Relaxed crystal structures

CaSn4Te5 (I4/mmm), relaxed in r2SCAN:
{"group": "I4/mmm", "cell": {"a": 4.513, "c": 32.011}, "sites": [["Ca", "2a", 0, 0, 0], ["Sn", "4e", 0, 0, 0.2008], ["Sn", "4e", 0, 0, 0.3998], ["Te", "2b", 0, 0, 0.5], ["Te", "4e", 0, 0, 0.1001], ["Te", "4e", 0, 0, 0.3002]]}

CaSn4Te5 (R-3m), relaxed in r2SCAN:
{"group": "R-3m", "cell": {"a": 4.514, "c": 55.554}, "sites": [["Ca", "3a", 0, 0, 0], ["Sn", "6c", 0, 0, 0.1998], ["Sn", "6c", 0, 0, 0.4006], ["Te", "3b", 0, 0, 0.5], ["Te", "6c", 0, 0, 0.1004], ["Te", "6c", 0, 0, 0.3]]}

CaSn4Te5 (I4/m), relaxed in r2SCAN:
{"group": "I4/m", "cell": {"a": 10.117, "c": 6.379}, "sites": [["Ca", "2a", 0, 0, 0], ["Sn", "8h", 0.2005, 0.3974, 0], ["Te", "2b", 0, 0, 0.5], ["Te", "8h", 0.3, 0.0993, 0]]}
